Relaxed structures: Si0.5625Ge0.40625Sn0.03125/Si0.96875Ge0.03125 on Si(001)

Each layer is strained to the substrate's lattice, and an alloy is one quasirandom cell.

A superlattice of the two layers (Ge18Si76Sn2), relaxed in r2SCAN:
96
Lattice="7.682 0 0 0 7.682 0 0 0 33.2262" pbc="T T T"
Si 3.861 3.846 0.732
Ge 7.655 3.848 0.731
Sn 0.028 7.68 0.724
Si 3.816 7.68 0.731
Si 5.729 3.867 2.143
Si 2.041 0 2.229
Ge 1.951 3.844 2.158
Ge 5.647 7.659 2.218
Si 1.951 1.908 3.567
Ge 5.734 1.965 3.587
Si 5.731 5.725 3.579
Si 1.953 5.777 3.571
Si 0.035 1.916 4.917
Si 0.005 5.768 4.887
Si 3.806 1.93 4.987
Si 3.837 5.752 4.97
Si 3.835 -0.001 6.337
Si 3.804 3.843 6.312
Ge 0.042 3.85 6.305
Ge 0.004 7.675 6.328
Si 5.734 0.008 7.709
Ge 5.719 3.838 7.689
Si 1.965 3.867 7.718
Si 1.947 7.661 7.736
Ge 1.93 1.94 9.115
Ge 5.751 1.906 9.139
Si 1.956 5.748 9.092
Ge 5.723 5.782 9.115
Si 0.004 2 10.484
Ge 0.035 5.687 10.452
Ge 3.834 1.914 10.637
Ge 3.801 5.768 10.606
Sn 0.044 0.016 12.008
Ge 7.663 3.826 11.974
Si 3.854 3.85 12.019
Si 3.8 7.673 12.046
Ge 1.94 3.836 13.431
Si 5.741 3.867 13.395
Si 2.032 0.001 13.546
Ge 5.656 7.648 13.492
Ge 5.74 1.968 14.845
Si 5.744 5.71 14.848
Si 1.947 1.921 14.868
Si 1.942 5.756 14.859
Si 0.021 1.922 16.208
Si 3.846 5.727 16.231
Si -0.001 5.754 16.19
Si 3.824 1.946 16.259
Si 0.009 3.842 17.568
Si 3.836 3.844 17.622
Si 3.848 7.672 17.566
Si 7.677 7.675 17.555
Si 5.775 3.839 18.942
Si 1.919 7.674 18.914
Si 5.765 7.679 18.93
Si 1.91 3.844 18.955
Si 1.917 1.906 20.284
Si 5.766 1.916 20.295
Si 1.916 5.772 20.295
Si 5.767 5.762 20.296
Si 3.837 1.913 21.646
Si 3.839 5.766 21.649
Si 0.005 1.911 21.65
Si 0.003 5.768 21.655
Si 0 0 23.016
Si 3.842 -0.001 23.017
Si 0.024 3.838 22.994
Si 3.816 3.839 22.995
Si 1.917 -0.001 24.373
Si 5.766 0 24.374
Si 1.919 3.84 24.376
Ge 5.763 3.839 24.378
Si 1.914 1.916 25.734
Si 1.914 5.765 25.734
Si 5.766 1.891 25.756
Si 5.766 5.79 25.756
Si 0.004 1.915 27.113
Si 3.836 1.905 27.087
Si 0.004 5.767 27.114
Si 3.836 5.777 27.088
Si 3.843 3.84 28.409
Si 0.007 0.001 28.485
Si 3.831 0.001 28.469
Si 7.679 3.84 28.469
Si 1.926 0.003 29.849
Si 5.753 0.001 29.829
Si 1.953 3.839 29.786
Si 5.727 3.841 29.796
Si 1.947 1.95 31.18
Si 5.73 1.936 31.173
Si 1.948 5.733 31.169
Si 5.73 5.747 31.172
Si 7.677 2.017 32.463
Si 0 5.668 32.452
Si 3.841 1.926 32.594
Si 3.836 5.758 32.586
